Relaxed crystal structures

KCr5S8 (C2/m), relaxed in PBE:
{"group": "C2/m", "cell": {"a": 17.78, "b": 3.483, "c": 8.539, "beta": 105.51}, "sites": [["K", "2a", 0, 0, 0], ["Cr", "2d", 0, 0.5, 0.5], ["Cr", "4i", 0.1584, 0, 0.4844], ["Cr", "4i", 0.2066, 0, 0.8378], ["S", "4i", 0.0747, 0, 0.6567], ["S", "4i", 0.2599, 0, 0.3401], ["S", "4i", 0.3323, 0, 0.0146], ["S", "4i", 0.4133, 0, 0.6718]]}

CdCr2S4 (Fd-3m), relaxed in PBE:
{"group": "Fd-3m", "origin": 2, "cell": {"a": 10.311}, "sites": [["Cd", "8a", 0.125, 0.125, 0.125], ["Cr", "16d", 0.5, 0.5, 0.5], ["S", "32e", 0.266, 0.266, 0.266]]}

CrSBr (Pmmn), relaxed in PBE:
{"group": "Pmmn", "origin": 2, "cell": {"a": 3.546, "b": 4.738, "c": 9.204}, "sites": [["Cr", "2a", 0.25, 0.25, 0.1119], ["S", "2b", 0.25, 0.75, 0.0615], ["Br", "2b", 0.75, 0.25, 0.307]]}

MgCr2S4 (Fd-3m), relaxed in PBE:
{"group": "Fd-3m", "origin": 2, "cell": {"a": 10.201}, "sites": [["Mg", "8a", 0.125, 0.125, 0.125], ["Cr", "16d", 0.5, 0.5, 0.5], ["S", "32e", 0.2634, 0.2634, 0.2634]]}

CrSCl (I41md), relaxed in PBE:
{"group": "I4_1md", "cell": {"a": 7.102, "c": 9.711}, "sites": [["Cr", "8b", 0, 0.2382, 0], ["S", "8b", 0, 0.2732, 0.2402], ["Cl", "8b", 0, 0.2346, 0.7437]]}

Cr5S7Cl (R3m), relaxed in PBE:
{"group": "R3m", "cell": {"a": 6.925, "c": 16.712}, "sites": [["Cr", "3a", 0, 0, 0], ["Cr", "3a", 0, 0, 0.497], ["Cr", "9b", 0.4949, 0.5051, 1.0139], ["S", "9b", 0.1643, 0.8357, 0.0916], ["S", "9b", 0.8222, 0.1778, 0.9336], ["S", "3a", 0, 0, 0.2711], ["Cl", "3a", 0, 0, 0.7649]]}

CrSBr (I41md), relaxed in PBE:
{"group": "I4_1md", "cell": {"a": 7.299, "c": 9.918}, "sites": [["Cr", "8b", 0, 0.2327, 0], ["S", "8b", 0, 0.2784, 0.2366], ["Br", "8b", 0, 0.2424, 0.7369]]}

Cr4GeS8 (F-43m), relaxed in PBE:
{"group": "F-43m", "cell": {"a": 9.833}, "sites": [["Ge", "4a", 0, 0, 0], ["Cr", "16e", 0.3869, 0.3869, 0.3869], ["S", "16e", 0.1365, 0.1365, 0.1365], ["S", "16e", 0.6215, 0.6215, 0.6215]]}

Cr4SiS8 (F-43m), relaxed in PBE:
{"group": "F-43m", "cell": {"a": 9.39}, "sites": [["Si", "4a", 0, 0, 0], ["Cr", "16e", 0.4001, 0.4001, 0.4001], ["S", "16e", 0.1348, 0.1348, 0.1348], ["S", "16e", 0.6308, 0.6308, 0.6308]]}

CrHS2 (I41md), relaxed in PBE:
{"group": "I4_1md", "cell": {"a": 7.31, "c": 9.834}, "sites": [["Cr", "8b", 0, 0.2361, 0], ["H", "8b", 0, 0.3569, 0.6716], ["S", "8b", 0, 0.2083, 0.7555], ["S", "8b", 0, 0.2769, 0.2412]]}

CrHS2 (R3m), relaxed in PBE:
{"group": "R3m", "cell": {"a": 3.542, "c": 17.981}, "sites": [["Cr", "3a", 0, 0, 0], ["S", "3a", 0, 0, 0.4035], ["S", "3a", 0, 0, 0.5974], ["H", "3a", 0, 0, 0.4826]]}

CrSCl (P1), relaxed in PBE:
{"group": "P1", "cell": {"a": 7.033, "b": 7.139, "c": 7.765, "alpha": 103.42, "beta": 76.85, "gamma": 89.1}, "sites": [["Cr", "1a", 0, 0.995, 0], ["Cr", "1a", 0.4916, 0.9964, 0.9857], ["Cr", "1a", 0.1585, 0.3343, 0.3177], ["Cr", "1a", 0.6657, 0.3421, 0.3295], ["Cr", "1a", 0.8173, 0.1598, 0.6608], ["Cr", "1a", 0.8191, 0.6571, 0.6529], ["S", "1a", 0.7449, 0.2127, 0.9898], ["S", "1a", 0.2375, 0.2211, 0.0018], ["Cl", "1a", 0.7499, 0.751, -0.0102], ["Cl", "1a", 0.2496, 0.7658, -0.0057], ["S", "1a", 0.9135, 0.111, 0.3249], ["Cl", "1a", 0.4174, 0.0942, 0.3231], ["S", "1a", 0.9065, 0.5625, 0.3363], ["Cl", "1a", 0.4071, 0.5561, 0.324], ["Cl", "1a", 0.0669, 0.4048, 0.6567], ["S", "1a", 0.6039, 0.4096, 0.6487], ["Cl", "1a", 0.0659, 0.9072, 0.6674], ["S", "1a", 0.598, 0.9159, 0.6685]]}
